Relaxed crystal structures

Ba4Co3O9 (Imm2), relaxed in r2SCAN+U:
{"group": "Imm2", "cell": {"a": 7.95, "b": 5.771, "c": 10.046}, "sites": [["Ba", "2a", 0, 0, 0.364], ["Ba", "2b", 0, 0.5, 0.8196], ["Ba", "4c", 0.2543, 0, 0.6754], ["Co", "2a", 0, 0, 0.0221], ["Co", "4c", 0.3385, 0, 0.0073], ["O", "4c", 0.1955, 0, 0.1573], ["O", "8e", 0.2009, 0.221, 0.9378], ["O", "2b", 0, 0.5, 0.358], ["O", "4d", 0, 0.2812, 0.582]]}

Ba4Co3O9 (Cm), relaxed in r2SCAN+U:
{"group": "Im", "cell": {"a": 7.835, "b": 5.803, "c": 10.09, "beta": 89.73}, "sites": [["Ba", "2a", 0, 0, 0.366], ["Ba", "2a", 0.4983, 0, 0.3115], ["Ba", "2a", 0.2562, 0, 0.6783], ["Ba", "2a", 0.746, 0, 0.6673], ["Co", "2a", 0.0072, 0, 0.0165], ["Co", "2a", 0.3391, 0, 0.0053], ["Co", "2a", 0.6648, 0, 0.0055], ["O", "2a", 0.1878, 0, 0.1545], ["O", "4b", 0.1881, 0.2189, 0.9347], ["O", "2a", 0.8158, 0, 0.1525], ["O", "4b", 0.8096, 0.2162, 0.9363], ["O", "2a", 0.5039, 0, 0.8573], ["O", "4b", 0.506, 0.2209, 0.0791]]}
